Relaxed point defects in Sr6CaSnB6O18 (R-3)

Each is one defect in a periodic cell, named by the atoms that it adds and removes. Nearby atoms may have rearranged, and its site needn't be the most stable one. Unless it was free, the lattice is the bulk crystal's, which may come from another functional.

One interstitial Zn atom (B24Ca4O72Sn4Sr24Zn, charge +1, atomic moments summing to 0.9 μB), loosely relaxed in r2SCAN:
129
Lattice="-6.1546 -10.66 0 6.1546 -10.66 0 0 -7.1067 12.2707" pbc="T T T"
Sr 0.658 -17.395 0.249
Sr 2.472 -12.07 0.176
Sr -3.095 -13.154 0.269
O -1.17 -15.538 0.547
O 1.753 -14.569 0.49
O -0.508 -12.529 0.518
B 0.478 -9.151 0.817
B -2.009 -6.444 0.84
B 1.52 -5.676 0.832
O 1.474 -9.948 1.31
O -3.159 -7.003 1.32
O 1.705 -4.415 1.323
O 4.312 -10.962 1.425
O 0.607 -19.561 1.462
Sn 0.03 -14.215 1.531
O -4.993 -12.086 1.466
O 1.783 -6.808 1.55
O -0.635 -8.833 1.552
O -1.193 -5.647 1.593
O -1.548 -18.523 1.708
O 4.472 -13.343 1.702
O -3.017 -10.747 1.771
B -0.498 -19.244 2.204
B 4.532 -12.07 2.202
B -4.186 -11.296 2.239
O 0.599 -15.894 2.536
O -1.697 -13.767 2.569
O 1.217 -12.896 2.595
Sr -0.657 -11.028 2.644
Sr -2.478 -16.335 2.753
Sr 3.076 -15.193 2.81
Ca -0.038 -7.11 3.053
Sr 3.091 -9.562 3.228
Sr -3.792 -8.525 3.311
Sr 0.53 -3.218 3.254
O -0.536 -19.57 3.575
O 4.698 -11.913 3.59
O -4.495 -11.116 3.598
B 0.51 -16.267 3.888
B -2.103 -13.667 3.901
B 1.418 -12.74 3.976
O -3.293 -14.163 4.288
O 1.546 -16.985 4.41
O 1.209 -11.465 4.494
O 1.297 -8.406 4.482
O 0.601 -5.396 4.522
O -0.615 -15.954 4.594
O -1.788 -7.723 4.589
Sn -0.105 -21.307 4.682
O 1.822 -13.79 4.729
O -2.932 -17.649 4.763
O 4.572 -15.09 4.79
O -1.306 -12.985 4.792
O -1.488 -10.082 4.931
B 2.082 -7.556 5.208
B -0.493 -5.102 5.274
B -1.394 -8.757 5.371
O 0.368 -23.416 5.6
O 1.396 -19.911 5.594
O -2.217 -20.69 5.72
Zn -0.511 -11.553 5.716
Sr -0.644 -18.135 5.831
Sr 3.838 -12.914 5.922
Sr -3.428 -11.793 5.887
Ca 0.061 -14.434 6.157
Sr -3.705 -15.586 6.345
Sr 3.119 -16.814 6.369
Sr 1.407 -9.893 6.514
O 1.808 -7.415 6.606
O -0.516 -5.443 6.644
O -0.967 -8.576 6.687
B 0.432 -23.557 6.991
B 1.605 -19.842 6.976
B -1.992 -20.605 7.099
O 0.486 -12.234 7.303
O 1.797 -18.61 7.538
O -4.616 -13.504 7.521
O 1.261 -15.675 7.632
O -1.771 -14.554 7.584
O 1.771 -21.001 7.697
O -1.021 -19.829 7.66
Sn 0.07 -7.1 7.693
O -0.62 -23.143 7.76
O -1.712 -11.532 7.796
O -1.608 -16.932 7.869
O 3.232 -14.33 7.888
O 3.221 -10.532 7.91
B -0.563 -12.119 8.225
B -1.519 -15.66 8.345
B 2.079 -14.861 8.369
O 4.465 -17.445 8.677
O -4.91 -16.434 8.712
O 0.748 -8.737 8.734
Sr 3.675 -19.938 8.94
Sr -0.615 -25.255 9.042
Sr -2.931 -18.744 9.074
Ca -0.022 -21.359 9.175
Sr 0.645 -17.438 9.423
Sr -3.065 -13.176 9.443
O -0.392 -12.514 9.547
Sr 2.469 -12.079 9.576
O -1.228 -15.5 9.717
O 1.745 -14.589 9.708
B 4.154 -17.193 10.033
B -4.588 -16.315 10.08
B 0.545 -9.139 10.072
O 2.974 -17.686 10.506
O -4.466 -15.051 10.58
O 1.506 -9.932 10.626
O 1.199 -22.739 10.679
O -1.802 -21.625 10.749
O 0.624 -19.611 10.669
Sn -0.006 -14.205 10.709
O -0.617 -8.821 10.718
O -4.306 -17.435 10.814
O 4.97 -16.38 10.771
O 3.207 -21.432 10.909
O -1.696 -24.018 10.964
O -1.454 -18.444 10.995
B 2.033 -21.932 11.398
B -0.451 -19.261 11.429
B -1.53 -22.754 11.46
O 0.552 -15.885 11.738
O -1.717 -13.738 11.734
O 1.159 -12.883 11.74
Sr 3.088 -15.298 12.006
Sr -0.617 -10.975 12.014
Sr -2.49 -16.285 12.072
Ca 0.002 -7.108 12.267

One interstitial Na atom (B24Ca4NaO72Sn4Sr24, charge +1), loosely relaxed in r2SCAN:
129
Lattice="-6.1546 -10.66 0 6.1546 -10.66 0 0 -7.1067 12.2707" pbc="T T T"
Sr 2.448 -12.077 0.186
Sr 0.646 -17.399 0.265
Sr -3.099 -13.158 0.275
O 1.746 -14.572 0.521
O -0.546 -12.517 0.538
O -1.163 -15.553 0.551
B 0.461 -9.166 0.824
B -2.022 -6.462 0.865
B 1.528 -5.683 0.856
O 1.477 -9.954 1.286
O 1.689 -4.419 1.35
O 4.319 -10.982 1.425
O -3.173 -7.01 1.358
O 0.611 -19.591 1.5
O -5.033 -12.086 1.461
Sn 0.013 -14.203 1.552
O -0.636 -8.85 1.582
O 1.805 -6.81 1.579
O -1.198 -5.66 1.606
O -1.539 -18.526 1.684
O 4.474 -13.361 1.739
O -3.045 -10.768 1.753
B -0.515 -19.265 2.2
B 4.563 -12.082 2.198
B -4.225 -11.282 2.216
O 0.572 -15.885 2.575
O -1.742 -13.817 2.566
O 1.188 -12.87 2.601
Sr -0.699 -11.038 2.738
Sr -2.459 -16.336 2.769
Sr 3.072 -15.22 2.838
Ca -0.02 -7.102 3.06
Sr 3.03 -9.593 3.16
Sr 0.546 -3.225 3.27
Sr -3.718 -8.526 3.354
O -0.623 -19.614 3.57
O 4.789 -11.905 3.588
O -4.545 -11.075 3.577
B 0.485 -16.233 3.933
B -2.094 -13.605 3.91
B 1.483 -12.7 3.97
O 1.487 -17.012 4.442
O -3.287 -14.089 4.353
O 1.472 -11.416 4.465
O 1.317 -8.428 4.48
O 0.622 -5.386 4.537
Sn -0.114 -21.292 4.6
O -1.784 -7.444 4.64
O -0.619 -15.876 4.653
O 1.83 -13.794 4.711
O -1.293 -12.826 4.693
O -1.867 -9.824 4.716
O -2.901 -17.685 4.784
O 4.64 -14.98 4.81
B 2.104 -7.587 5.214
B -1.513 -8.621 5.279
B -0.48 -5.086 5.281
O 0.341 -23.029 5.643
O 1.125 -20.035 5.627
O -1.811 -20.894 5.746
Sr -3.37 -11.791 5.848
Sr -0.598 -18.059 5.874
Sr 3.776 -12.881 5.946
Na -0.668 -11.222 5.879
Ca 0.019 -14.219 6.15
Sr 3.073 -16.702 6.382
Sr -3.701 -15.604 6.357
Sr 1.427 -9.977 6.499
O -0.933 -8.648 6.569
O 1.818 -7.469 6.607
O -0.529 -5.46 6.639
B 0.4 -23.387 7.019
B 1.493 -19.897 6.988
B -1.827 -20.647 7.141
O 1.751 -18.633 7.437
O -4.676 -13.457 7.424
O 0.59 -12.207 7.514
O 1.166 -15.625 7.62
O -1.805 -14.537 7.588
Sn 0.041 -7.147 7.644
O 1.746 -21.024 7.724
O -0.968 -19.788 7.741
O -0.66 -23.082 7.811
O 3.269 -10.51 7.831
O -1.652 -16.918 7.869
O 3.197 -14.37 7.87
O -1.692 -11.521 7.867
B -1.538 -15.644 8.343
B -0.527 -12.086 8.316
B 2.016 -14.847 8.361
O 4.437 -17.496 8.635
O -4.941 -16.472 8.69
O 0.707 -8.779 8.705
Sr 3.672 -19.96 8.919
Sr -0.621 -25.265 8.999
Sr -2.962 -18.747 9.065
Ca -0.014 -21.351 9.278
Sr 0.601 -17.449 9.414
Sr -3.076 -13.16 9.427
Sr 2.438 -12.067 9.538
O -1.239 -15.494 9.712
O 1.718 -14.579 9.706
O -0.477 -12.495 9.661
B 4.12 -17.22 9.99
B -4.616 -16.326 10.054
B 0.525 -9.156 10.056
O 2.937 -17.708 10.461
O -4.513 -15.054 10.539
O 1.503 -9.928 10.611
O 1.209 -22.749 10.708
O 0.608 -19.59 10.703
O 4.931 -16.399 10.726
Sn -0.023 -14.201 10.734
O -0.628 -8.832 10.714
O -1.825 -21.641 10.762
O -4.323 -17.433 10.805
O 3.191 -21.407 10.936
O -1.693 -24.032 10.959
O -1.484 -18.446 10.994
B 2.034 -21.934 11.433
B -1.538 -22.772 11.469
B -0.479 -19.246 11.454
O 0.519 -15.893 11.744
O -1.747 -13.776 11.764
O 1.178 -12.901 11.766
Sr 3.066 -15.281 11.985
Sr -0.623 -10.994 12.015
Sr -2.491 -16.307 12.068
Ca 6.139 -17.765 12.237

One interstitial Na atom (B24Ca4NaO72Sn4Sr24, charge -1), relaxed in r2SCAN:
129
Lattice="-6.1546 -10.66 0 6.1546 -10.66 0 0 -7.1067 12.2707" pbc="T T T"
Sr 0.682 -17.337 0.289
Sr -3.05 -13.243 0.292
Sr 2.363 -12.059 0.287
O -1.221 -15.493 0.472
O 1.718 -14.629 0.473
O -0.499 -12.516 0.472
B 0.432 -9.146 0.912
B -1.986 -6.46 0.912
B 1.55 -5.71 0.913
O 0.659 -19.6 1.398
O -4.998 -12.089 1.4
O 4.334 -10.947 1.4
O 1.429 -9.923 1.419
O -3.158 -6.931 1.418
O 1.726 -4.459 1.42
Sn -0.001 -14.212 1.515
O -1.447 -18.479 1.642
O 4.413 -13.331 1.64
O -2.971 -10.831 1.64
O -0.683 -8.821 1.646
O 1.825 -6.839 1.645
O -1.144 -5.659 1.645
B -0.446 -19.265 2.137
B 4.596 -12.072 2.137
B -4.153 -11.302 2.137
O 0.524 -15.906 2.544
O -1.728 -13.822 2.544
O 1.204 -12.913 2.544
Sr -2.415 -16.355 2.823
Sr 3.061 -15.233 2.822
Sr -0.649 -11.054 2.821
Ca 0 -7.106 3.097
Sr 3.079 -9.589 3.281
Sr -3.69 -8.53 3.278
Sr 0.61 -3.199 3.277
O -0.509 -19.626 3.488
O 4.942 -11.948 3.488
O -4.433 -11.063 3.488
B 0.496 -16.266 3.914
B -2.026 -13.616 3.915
B 1.529 -12.758 3.915
O 1.532 -17.019 4.38
O -3.197 -14.136 4.38
O 1.664 -11.485 4.382
Sn 0 -21.319 4.516
O -2.817 -17.961 4.618
O 4.65 -14.778 4.619
O -1.836 -9.901 4.616
O 1.25 -8.464 4.615
O -1.802 -7.512 4.611
O 0.548 -5.343 4.614
O -0.604 -15.942 4.651
O 1.797 -13.873 4.651
O -1.195 -12.826 4.651
B -1.699 -8.727 5.301
B 2.251 -7.766 5.303
B -0.558 -4.826 5.303
O 0.518 -23.011 5.542
O -1.723 -20.924 5.543
O 1.205 -20.026 5.543
Sr -0.616 -18.132 5.863
Sr 3.698 -12.784 5.863
Sr -3.087 -11.721 5.865
Na -0.002 -7.106 6.034
Ca -0.002 -14.214 6.126
Sr 3.082 -16.809 6.428
Sr -3.787 -15.585 6.431
Sr 0.7 -10.248 6.428
O -1.45 -8.702 6.65
O 2.104 -7.558 6.652
O -0.663 -5.057 6.651
B 0.505 -23.311 6.921
B -1.98 -20.762 6.922
B 1.471 -19.885 6.922
O 1.518 -18.62 7.411
O -4.579 -13.327 7.41
O 3.053 -10.692 7.409
O 1.227 -15.584 7.587
O -1.802 -14.59 7.589
O 0.573 -12.466 7.588
O -0.606 -23.008 7.655
O 1.765 -20.998 7.656
O -1.163 -19.951 7.657
O -1.503 -16.959 7.895
O 3.127 -14.139 7.895
O -1.627 -11.538 7.893
B -1.487 -15.678 8.348
B 2.01 -14.767 8.347
B -0.526 -12.193 8.346
Sr -0.711 -25.147 8.831
Sr 3.667 -20.021 8.83
Sr -2.962 -18.793 8.828
O 3.753 -17.391 8.753
O -4.635 -15.876 8.754
O 0.872 -9.376 8.754
Sn -0.003 -7.103 8.836
Ca -0.001 -21.32 9.158
Sr 0.713 -17.357 9.412
Sr -3.081 -13.256 9.41
Sr 2.364 -12.02 9.413
O -1.21 -15.497 9.728
O 1.715 -14.617 9.728
O -0.508 -12.522 9.727
B 3.822 -17.107 10.087
B -4.42 -16.076 10.087
B 0.593 -9.456 10.088
O 1.21 -22.73 10.622
O -1.829 -21.662 10.622
O 0.615 -19.566 10.622
O -4.442 -17.4 10.564
O 4.983 -16.468 10.563
O -0.542 -8.771 10.563
Sn -0.002 -14.212 10.769
O -1.652 -24.048 10.916
O 3.188 -21.385 10.918
O -1.54 -18.528 10.918
O 2.813 -17.435 10.923
O -4.198 -15.038 10.922
O 1.384 -10.162 10.925
B -1.543 -22.768 11.373
B 2.024 -21.929 11.374
B -0.486 -19.262 11.373
O 0.475 -15.899 11.823
O -1.7 -13.78 11.823
O 1.222 -12.956 11.823
Sr 3.072 -15.199 12.048
Sr -2.391 -16.379 12.05
Sr -0.681 -11.059 12.051
Ca -0.002 -7.107 12.222

One interstitial Na atom (B24Ca4NaO72Sn4Sr24, atomic moments summing to 0.8 μB), loosely relaxed in r2SCAN:
129
Lattice="-6.1546 -10.66 0 6.1546 -10.66 0 0 -7.1067 12.2707" pbc="T T T"
Sr 2.448 -12.077 0.191
Sr 0.645 -17.404 0.264
Sr -3.093 -13.15 0.266
O -1.167 -15.547 0.542
O 1.735 -14.581 0.499
O -0.522 -12.516 0.514
B 0.466 -9.169 0.833
B -2.021 -6.46 0.866
B 1.53 -5.676 0.855
O 1.486 -9.946 1.298
O 1.695 -4.411 1.341
O 4.304 -10.986 1.415
O -3.177 -7 1.352
O 0.621 -19.582 1.487
Sn 0.012 -14.203 1.541
O -5.02 -12.096 1.457
O -0.637 -8.849 1.581
O 1.803 -6.801 1.58
O -1.197 -5.658 1.604
O -1.523 -18.513 1.686
O 4.467 -13.366 1.726
O -3.039 -10.773 1.752
B -0.495 -19.251 2.207
B 4.529 -12.086 2.205
B -4.215 -11.299 2.227
O 0.566 -15.881 2.56
O -1.731 -13.792 2.553
O 1.203 -12.886 2.584
Sr -0.692 -11.035 2.75
Sr -2.454 -16.322 2.765
Sr 3.066 -15.217 2.837
Ca -0.022 -7.106 3.065
Sr 3.07 -9.626 3.226
Sr 0.54 -3.2 3.286
Sr -3.721 -8.533 3.362
O -0.579 -19.578 3.574
O 4.707 -11.907 3.588
O -4.529 -11.115 3.584
B 0.494 -16.217 3.925
B -2.088 -13.616 3.905
B 1.466 -12.697 3.961
O -3.266 -14.143 4.326
O 1.515 -16.967 4.428
O 1.386 -11.416 4.44
O 1.317 -8.407 4.475
O 0.6 -5.381 4.528
O -0.612 -15.868 4.642
O -1.776 -7.448 4.641
Sn -0.108 -21.283 4.694
O 1.837 -13.776 4.71
O -1.308 -12.831 4.699
O -1.826 -9.83 4.705
O -2.927 -17.628 4.786
O 4.587 -15.041 4.809
B 2.098 -7.57 5.215
B -1.502 -8.625 5.276
B -0.499 -5.096 5.278
O 0.393 -23.412 5.604
O 1.327 -19.869 5.588
O -2.203 -20.66 5.734
Sr -0.626 -18.073 5.84
Sr -3.392 -11.796 5.848
Sr 3.831 -12.885 5.918
Na -0.674 -11.232 5.897
Ca 0.027 -14.216 6.149
Sr 3.073 -16.701 6.377
Sr -3.709 -15.589 6.357
Sr 1.442 -9.992 6.485
O -0.947 -8.644 6.581
O 1.814 -7.458 6.613
O -0.521 -5.452 6.647
B 0.44 -23.556 6.993
B 1.584 -19.816 6.961
B -1.969 -20.565 7.113
O 1.793 -18.588 7.53
O -4.615 -13.501 7.539
O 0.585 -12.222 7.522
O 1.173 -15.606 7.618
O -1.788 -14.537 7.588
Sn 0.039 -7.152 7.648
O -0.624 -23.141 7.749
O 1.762 -20.983 7.669
O -1.001 -19.78 7.662
O -1.644 -16.919 7.872
O 3.206 -14.356 7.874
O -1.694 -11.524 7.885
O 3.254 -10.494 7.936
B -1.529 -15.645 8.34
B -0.53 -12.094 8.325
B 2.027 -14.837 8.36
O 4.446 -17.482 8.655
O -4.942 -16.485 8.71
O 0.701 -8.782 8.714
Sr 3.678 -19.953 8.93
Sr -0.62 -25.269 9.027
Sr -2.971 -18.729 9.066
Ca -0.043 -21.363 9.169
Sr 0.611 -17.427 9.41
Sr -3.06 -13.178 9.454
Sr 2.426 -12.078 9.55
O -1.237 -15.493 9.715
O 1.728 -14.588 9.712
O -0.473 -12.499 9.671
B 4.128 -17.217 10.009
B -4.618 -16.339 10.073
B 0.518 -9.157 10.064
O 2.943 -17.7 10.482
O -4.507 -15.069 10.565
O 1.489 -9.934 10.626
O 1.192 -22.738 10.677
O -1.814 -21.641 10.747
O 0.605 -19.607 10.665
O 4.938 -16.398 10.748
Sn -0.014 -14.206 10.734
O -0.635 -8.83 10.722
O -4.323 -17.447 10.821
O 3.189 -21.418 10.923
O -1.695 -24.034 10.961
O -1.477 -18.449 10.977
B 2.019 -21.932 11.406
B -0.473 -19.258 11.425
B -1.533 -22.768 11.458
O 0.526 -15.899 11.75
O -1.739 -13.785 11.768
O 1.173 -12.898 11.767
Sr 3.074 -15.294 12.014
Sr -0.623 -10.991 12.019
Sr -2.498 -16.31 12.083
Ca 6.137 -17.768 12.262

One interstitial Cl atom (B24Ca4ClO72Sn4Sr24, charge -1), loosely relaxed in r2SCAN:
129
Lattice="-6.1546 -10.66 0 6.1546 -10.66 0 0 -7.1067 12.2707" pbc="T T T"
Sr 0.664 -17.365 0.229
Sr -3.034 -13.153 0.238
Sr 2.483 -12.088 0.217
O -1.165 -15.501 0.497
O 1.744 -14.628 0.514
O -0.516 -12.503 0.534
B 0.532 -9.164 0.829
B 1.627 -5.613 0.796
B -1.99 -6.465 0.857
O 1.575 -9.917 1.282
O -3.168 -6.969 1.332
O 1.743 -4.373 1.346
O 0.667 -19.578 1.406
O -4.945 -12.074 1.414
O 4.38 -10.993 1.399
O 1.971 -6.754 1.473
O -1.467 -18.504 1.644
Sn 0.031 -14.209 1.551
O -0.55 -8.84 1.599
O -1.122 -5.675 1.553
O 4.485 -13.371 1.717
O -2.964 -10.75 1.755
B -0.455 -19.274 2.135
B 4.634 -12.095 2.174
B -4.141 -11.291 2.197
O 1.238 -12.905 2.547
O 0.521 -15.906 2.61
O -1.704 -13.803 2.572
Sr -2.356 -16.336 2.787
Sr 3.142 -15.27 2.875
Sr -0.629 -10.994 2.872
Ca 0.303 -7.087 2.964
Sr 3.154 -9.651 3.249
Sr 0.658 -3.151 3.336
Sr 2.281 -19.255 3.361
O -0.518 -19.653 3.484
O 4.929 -11.925 3.539
O -4.47 -11.112 3.552
B -1.991 -13.573 3.936
B 1.59 -12.781 3.903
B 0.423 -16.253 3.986
Cl -1.9 -6.933 4.234
O -3.175 -14.053 4.412
O 1.753 -11.511 4.364
O 1.374 -17.068 4.505
O 1.364 -8.525 4.47
Sn -0.033 -21.311 4.615
O 0.706 -5.353 4.551
O -2.898 -17.762 4.742
O -0.68 -15.867 4.696
O 1.848 -13.892 4.657
O -1.153 -12.785 4.674
O 4.849 -14.741 4.803
O -1.742 -9.926 4.836
B 2.134 -7.697 5.238
B -0.403 -4.986 5.281
O 0.502 -23.002 5.636
O -1.792 -20.906 5.601
O 1.092 -19.985 5.575
B -1.818 -9.034 5.848
Sr 3.738 -12.822 5.912
Sr -3.121 -11.762 5.932
Sr -0.629 -18.148 5.952
Ca 0.015 -14.18 6.148
Sr -3.62 -15.63 6.328
Sr 0.802 -10.339 6.302
O -0.693 -8.486 6.411
O 3.193 -19.374 6.531
Sr 2.911 -16.837 6.602
O 1.866 -7.484 6.611
O -0.532 -5.424 6.62
B 1.725 -19.776 6.907
B 0.471 -23.358 6.997
B -2.082 -20.732 6.975
O 2.96 -10.702 7.443
O -4.653 -13.467 7.466
O 1.276 -18.573 7.554
O -1.81 -14.479 7.617
O 0.644 -12.464 7.626
Sn 0.095 -7.11 7.612
O -0.626 -23.041 7.746
O 1.795 -20.975 7.707
O -1.324 -19.904 7.732
O 1.135 -15.558 7.678
O -1.488 -11.367 7.849
O -1.702 -16.864 7.885
O 3.205 -14.352 7.879
B -0.465 -12.12 8.344
B -1.541 -15.598 8.359
B 2.015 -14.789 8.382
O 4.472 -17.491 8.634
O -4.894 -16.445 8.674
O 0.646 -8.761 8.709
Sr -0.581 -25.219 8.934
Sr 3.679 -19.949 8.985
Sr -3.056 -18.74 8.988
Ca 0.029 -21.221 9.126
Sr -3.077 -13.127 9.429
Sr 0.567 -17.384 9.479
Sr 2.49 -12.048 9.455
O -1.208 -15.465 9.722
O 1.761 -14.532 9.741
O -0.539 -12.472 9.71
B 4.172 -17.196 9.983
B -4.58 -16.282 10.04
B 0.529 -9.148 10.049
O 2.988 -17.667 10.479
O -4.481 -15.005 10.511
O 1.545 -9.901 10.57
O 1.194 -22.698 10.655
O -1.783 -21.618 10.673
O 0.65 -19.558 10.714
O 5.003 -16.378 10.699
Sn 0.01 -14.165 10.734
O -4.288 -17.381 10.8
O -0.602 -8.841 10.761
O -1.641 -24.01 10.915
O 3.206 -21.419 10.955
O -1.477 -18.47 10.963
B -1.496 -22.739 11.397
B 2.025 -21.931 11.416
B -0.455 -19.241 11.448
O 1.207 -12.823 11.735
O 0.563 -15.869 11.751
O -1.722 -13.822 11.76
Sr 3.138 -15.285 11.962
Sr -0.598 -10.984 12.036
Sr -2.445 -16.312 12.084
Ca -6.121 -17.762 12.217

One interstitial Cl atom (B24Ca4ClO72Sn4Sr24, charge +1), loosely relaxed in r2SCAN:
129
Lattice="-6.1546 -10.66 0 6.1546 -10.66 0 0 -7.1067 12.2707" pbc="T T T"
Sr 0.587 -17.423 0.241
Sr -3.086 -13.179 0.229
Sr 2.498 -12.072 0.257
O -1.227 -15.508 0.519
O -0.587 -12.544 0.531
O 1.756 -14.595 0.569
B 0.47 -9.139 0.823
B -2.026 -6.468 0.822
B 1.554 -5.662 0.854
O 1.466 -9.923 1.335
O -3.199 -6.981 1.3
O 1.704 -4.395 1.342
O -4.98 -12.086 1.445
O 0.628 -19.589 1.483
O 4.343 -10.963 1.494
O -0.656 -8.813 1.531
Sn -0.011 -14.23 1.56
O -2.977 -10.775 1.622
O 1.831 -6.782 1.582
O -1.197 -5.68 1.568
O -1.508 -18.507 1.724
O 4.433 -13.362 1.71
B -4.125 -11.286 2.145
B -0.486 -19.267 2.21
B 4.62 -12.103 2.199
O 1.152 -12.876 2.542
O 0.466 -15.937 2.581
O -1.722 -13.799 2.626
Sr -0.695 -11.022 2.65
Sr 3.052 -15.334 2.818
Sr -2.437 -16.363 2.853
Ca -0.014 -7.093 3.024
Sr 3.036 -9.598 3.312
Sr -3.715 -8.493 3.28
Sr 0.643 -3.205 3.282
O 5.01 -11.995 3.548
O -4.349 -11.067 3.521
O -0.543 -19.63 3.573
B 0.45 -16.323 3.945
B 1.533 -12.798 3.884
B -1.992 -13.527 3.976
O 1.511 -17.05 4.388
O 1.797 -11.553 4.386
Sn 0.087 -21.332 4.503
O -3.147 -14.021 4.505
O 1.072 -8.553 4.513
O -1.839 -7.342 4.491
O 0.635 -5.364 4.515
O 1.753 -13.938 4.611
O -3.038 -17.961 4.724
O -0.652 -16.045 4.709
O 4.651 -14.956 4.72
O -1.15 -12.685 4.688
O -1.81 -9.73 4.67
B -1.602 -8.475 5.207
B 1.918 -7.74 5.215
B -0.49 -5.053 5.235
O 0.589 -23.039 5.597
O 1.297 -20.063 5.619
O -1.436 -21.035 5.736
Sr 3.681 -12.886 5.729
Sr -0.731 -18.28 5.935
Sr -3.141 -11.665 5.87
Sr 0.094 -10.632 5.961
Ca -0.029 -14.295 6.142
Sr 3.046 -16.739 6.359
Sr -3.785 -15.601 6.388
O -1.262 -8.41 6.573
O 1.648 -7.408 6.564
O -0.564 -5.388 6.601
B 0.443 -23.182 6.963
B 1.584 -19.884 6.994
Cl 2.444 -9.731 7.062
B -1.353 -21.206 7.158
O 1.666 -18.608 7.47
O 3.35 -11.059 7.503
O -0.639 -22.526 7.595
O 1.237 -15.583 7.597
O -1.886 -14.543 7.608
O -4.918 -13.37 7.647
O 0.621 -12.472 7.565
Sn -0.051 -7.094 7.627
O 1.892 -20.987 7.753
O -1.541 -11.447 7.828
O -1.037 -20.071 7.896
O -1.676 -16.928 7.857
O 3.224 -14.24 7.853
B -1.565 -15.654 8.342
B 2.059 -14.774 8.331
B -0.475 -12.159 8.318
O 4.38 -17.329 8.666
O -4.99 -16.43 8.67
O 0.393 -8.711 8.741
Sr -0.657 -25.207 8.961
Sr 3.78 -19.897 8.974
Sr -2.964 -18.674 9.125
Ca 0.189 -21.221 9.412
Sr 0.693 -17.357 9.446
Sr -3.088 -13.135 9.446
Sr 2.383 -12.086 9.554
O -1.198 -15.51 9.693
O 1.754 -14.572 9.697
O -0.5 -12.49 9.688
B 4.137 -17.114 10.04
B -4.651 -16.283 10.031
B 0.463 -9.103 10.079
O -4.501 -15.014 10.51
O 1.549 -9.834 10.489
O 2.994 -17.639 10.564
O -1.798 -21.623 10.679
Sn 0.002 -14.201 10.717
O 1.224 -22.773 10.775
O 0.676 -19.475 10.782
O -4.359 -17.392 10.782
O 4.986 -16.313 10.758
O -1.692 -24.01 10.934
O -0.624 -8.851 10.877
O 3.188 -21.416 10.958
O -1.454 -18.392 10.999
B -1.545 -22.741 11.42
B 2.056 -21.959 11.494
B -0.457 -19.182 11.487
O 0.574 -15.869 11.743
O -1.735 -13.789 11.728
O 1.192 -12.888 11.765
Sr -2.507 -16.273 12.016
Sr 3.091 -15.272 12.038
Sr -0.632 -11.01 12.054
Ca 6.144 -17.746 12.266

One interstitial Cl atom (B24Ca4ClO72Sn4Sr24, charge +3), loosely relaxed in r2SCAN:
129
Lattice="-6.1546 -10.66 0 6.1546 -10.66 0 0 -7.1067 12.2707" pbc="T T T"
Ca 0.008 -21.287 0.013
Sr 2.436 -12.06 0.234
Sr 0.62 -17.417 0.263
Sr -3.04 -13.053 0.307
O -1.169 -15.543 0.523
O 1.732 -14.614 0.506
O -0.512 -12.508 0.502
B 0.474 -9.168 0.82
B -2.035 -6.516 0.822
B 1.513 -5.698 0.919
O 1.498 -9.914 1.328
O -3.198 -7.012 1.343
O 1.752 -4.416 1.32
O 4.325 -10.964 1.424
O 0.634 -19.585 1.519
Sn -0.002 -14.214 1.529
O -4.966 -12.051 1.515
O -0.639 -8.849 1.544
O -1.193 -5.719 1.545
O 1.825 -6.805 1.647
O -1.501 -18.515 1.738
O 4.402 -13.355 1.728
O -2.96 -10.76 1.718
B 4.636 -12.077 2.145
B -0.48 -19.266 2.243
B -4.123 -11.255 2.238
O -1.736 -13.812 2.549
O 1.171 -12.887 2.544
O 0.516 -15.916 2.559
Sr 3.043 -15.364 2.744
Sr -2.439 -16.365 2.832
Sr -0.624 -11.015 2.803
Ca -0.021 -7.146 3.051
Sr 3.074 -9.594 3.276
Sr -3.694 -8.517 3.299
Sr 0.718 -3.244 3.271
O 5.106 -11.934 3.462
O -0.563 -19.625 3.606
O -4.359 -11.021 3.603
B 0.467 -16.273 3.916
B -1.994 -13.59 3.912
B 1.545 -12.795 3.888
O 1.488 -17.039 4.404
O -3.157 -14.097 4.415
O 1.762 -11.546 4.396
O 1.201 -8.54 4.522
O -1.816 -7.481 4.543
O 0.758 -5.463 4.53
Sn 0.045 -21.303 4.588
O 4.733 -15.173 4.587
O 1.831 -13.936 4.597
O -1.156 -12.797 4.645
O -0.638 -15.949 4.658
O -2.943 -17.922 4.816
O -1.61 -9.861 4.826
B -0.393 -5.177 5.201
Sr 4.001 -13.031 5.29
B -1.529 -8.583 5.295
B 2.026 -7.75 5.281
O 0.499 -23.069 5.586
O 1.206 -19.997 5.627
O -1.721 -21.104 5.666
Sr -0.601 -18.105 5.896
Sr -3.039 -11.718 5.889
Ca -0.002 -14.22 6.098
Sr 3.07 -16.792 6.339
Sr 0.612 -10.279 6.304
Sr -3.638 -15.678 6.355
O 1.724 -7.562 6.646
O -0.528 -5.443 6.574
O -1.218 -8.423 6.662
B 0.572 -23.413 6.939
B -1.961 -20.718 6.964
B 1.529 -19.885 6.995
O -4.528 -13.482 7.382
O 1.679 -18.62 7.49
O 0.408 -12.406 7.517
O 1.191 -15.641 7.639
O -1.789 -14.523 7.609
O 2.968 -10.495 7.578
O 1.779 -21.01 7.721
O -1.2 -19.887 7.692
O 3.16 -14.341 7.745
Cl 3.059 -12.405 7.662
Sn -0.005 -7.105 7.667
O -0.443 -23.122 7.797
O -1.687 -16.914 7.836
O -1.653 -11.39 7.971
B -1.538 -15.649 8.332
B 1.952 -14.803 8.363
B -0.589 -12.117 8.396
O 4.417 -17.303 8.685
O -4.951 -16.447 8.673
O 0.518 -8.767 8.755
Sr -0.632 -25.246 9.028
Sr 3.625 -19.855 8.979
Sr -3.086 -18.739 8.997
Ca -0.006 -21.316 9.231
Sr 0.595 -17.425 9.429
Sr -3.12 -13.163 9.453
O -1.217 -15.538 9.701
O 1.714 -14.43 9.668
O -0.49 -12.465 9.745
B -4.64 -16.292 10.04
B 4.121 -17.12 10.052
Sr 2.176 -11.854 10.069
B 0.388 -9.041 10.126
O 2.938 -17.615 10.517
O -4.557 -15.016 10.513
O 1.147 -22.738 10.685
O -1.826 -21.595 10.742
O 0.633 -19.585 10.669
Sn -0.057 -14.239 10.74
O 1.417 -9.711 10.735
O -4.349 -17.393 10.792
O 4.946 -16.333 10.812
O -0.762 -8.758 10.8
O -1.777 -23.984 10.943
O 3.151 -21.442 10.908
O -1.495 -18.498 10.926
B 1.987 -21.946 11.415
B -0.471 -19.262 11.413
B -1.543 -22.736 11.451
O 0.553 -15.918 11.726
O -1.801 -13.857 11.727
O 1.037 -12.954 11.876
Sr -2.465 -16.362 12.035
Sr 3.072 -15.288 12.065
Sr -0.731 -10.973 12.059
